Relaxed structures: Sr2AlNbO6

A uniaxial stress strained Sr2AlNbO6 along [110]. Positive strain is tensile. The atoms and the rest of the lattice relaxed, so that the only stress is the imposed one.

Sr2AlNbO6 (Fm-3m), -0.8% uniaxial strain along [110], relaxed in r2SCAN:
{"group": "Immm", "cell": {"a": 5.462, "b": 5.514, "c": 7.807}, "sites": [["Al", "2a", 0, 0, 0], ["Nb", "2c", 0, 0, 0.5], ["O", "4i", 0, 0, 0.2458], ["O", "8n", 0.2452, 0.2452, 0], ["Sr", "4j", 0, 0.5, 0.2505]]}

Sr2AlNbO6 (Fm-3m), -0.8% uniaxial strain along [110], relaxed in PBEsol:
{"group": "Immm", "cell": {"a": 5.447, "b": 5.499, "c": 7.783}, "sites": [["Al", "2a", 0, 0, 0], ["Nb", "2c", 0, 0, 0.5], ["O", "4i", 0, 0, 0.2458], ["O", "8n", 0.2452, 0.2453, 0], ["Sr", "4j", 0, 0.5, 0.2506]]}

Sr2AlNbO6 (Fm-3m), -0.8% uniaxial strain along [110], relaxed in r2SCAN+D3(BJ)-ATM:
{"group": "Immm", "cell": {"a": 5.451, "b": 5.502, "c": 7.79}, "sites": [["Al", "2a", 0, 0, 0], ["Nb", "2c", 0, 0, 0.5], ["O", "4i", 0, 0, 0.2457], ["O", "8n", 0.245, 0.2451, 0], ["Sr", "4j", 0, 0.5, 0.2505]]}

Sr2AlNbO6 (Fm-3m), +0.8% uniaxial strain along [110], relaxed in r2SCAN:
{"group": "Immm", "cell": {"a": 5.5, "b": 5.551, "c": 7.768}, "sites": [["Al", "2a", 0, 0, 0], ["Nb", "2c", 0, 0, 0.5], ["O", "4i", 0, 0, 0.2452], ["O", "8n", 0.2458, 0.2459, 0], ["Sr", "4j", 0, 0.5, 0.2505]]}

Sr2AlNbO6 (Fm-3m), +0.8% uniaxial strain along [110], relaxed in PBEsol:
{"group": "Immm", "cell": {"a": 5.483, "b": 5.535, "c": 7.747}, "sites": [["Al", "2a", 0, 0, 0], ["Nb", "2c", 0, 0, 0.5], ["O", "4i", 0, 0, 0.2453], ["O", "8n", 0.2458, 0.2459, 0], ["Sr", "4j", 0, 0.5, 0.2505]]}

Sr2AlNbO6 (Fm-3m), +0.8% uniaxial strain along [110], relaxed in r2SCAN+D3(BJ)-ATM:
{"group": "Immm", "cell": {"a": 5.488, "b": 5.539, "c": 7.752}, "sites": [["Al", "2a", 0, 0, 0], ["Nb", "2c", 0, 0, 0.5], ["O", "4i", 0, 0, 0.2451], ["O", "8n", 0.2456, 0.2457, 0], ["Sr", "4j", 0, 0.5, 0.2505]]}

Sr2AlNbO6 (Fm-3m), +1.6% uniaxial strain along [110], relaxed in r2SCAN:
{"group": "Immm", "cell": {"a": 5.494, "b": 5.595, "c": 7.749}, "sites": [["Al", "2a", 0, 0, 0], ["Nb", "2c", 0, 0, 0.5], ["O", "4i", 0, 0, 0.2449], ["O", "8n", 0.246, 0.2462, 0], ["Sr", "4j", 0, 0.5, 0.251]]}

Sr2AlNbO6 (Fm-3m), +1.6% uniaxial strain along [110], relaxed in PBEsol:
{"group": "Immm", "cell": {"a": 5.475, "b": 5.579, "c": 7.73}, "sites": [["Al", "2a", 0, 0, 0], ["Nb", "2c", 0, 0, 0.5], ["O", "4i", 0, 0, 0.245], ["O", "8n", 0.246, 0.2463, 0], ["Sr", "4j", 0, 0.5, 0.2511]]}

Sr2AlNbO6 (Fm-3m), +1.6% uniaxial strain along [110], relaxed in r2SCAN+D3(BJ)-ATM:
{"group": "Immm", "cell": {"a": 5.482, "b": 5.583, "c": 7.734}, "sites": [["Al", "2a", 0, 0, 0], ["Nb", "2c", 0, 0, 0.5], ["O", "4i", 0, 0, 0.2448], ["O", "8n", 0.2459, 0.2461, 0], ["Sr", "4j", 0, 0.5, 0.251]]}

Sr2AlNbO6 (Fm-3m), +1.6% uniaxial strain along [110], other dimensions held, relaxed in r2SCAN:
{"group": "Immm", "cell": {"a": 5.507, "b": 5.595, "c": 7.787}, "sites": [["Al", "2a", 0, 0, 0], ["Nb", "2c", 0, 0, 0.5], ["O", "4i", 0, 0, 0.2453], ["O", "8n", 0.2461, 0.2463, 0], ["Sr", "4j", 0, 0.5, 0.2509]]}

Sr2AlNbO6 (Fm-3m), +1.6% uniaxial strain along [110], other dimensions held, relaxed in PBEsol:
{"group": "Immm", "cell": {"a": 5.491, "b": 5.579, "c": 7.765}, "sites": [["Al", "2a", 0, 0, 0], ["Nb", "2c", 0, 0, 0.5], ["O", "4i", 0, 0, 0.2454], ["O", "8n", 0.2461, 0.2463, 0], ["Sr", "4j", 0, 0.5, 0.2509]]}

Sr2AlNbO6 (Fm-3m), +1.6% uniaxial strain along [110], other dimensions held, relaxed in r2SCAN+D3(BJ)-ATM:
{"group": "Immm", "cell": {"a": 5.495, "b": 5.583, "c": 7.771}, "sites": [["Al", "2a", 0, 0, 0], ["Nb", "2c", 0, 0, 0.5], ["O", "4i", 0, 0, 0.2452], ["O", "8n", 0.2459, 0.2461, 0], ["Sr", "4j", 0, 0.5, 0.2509]]}
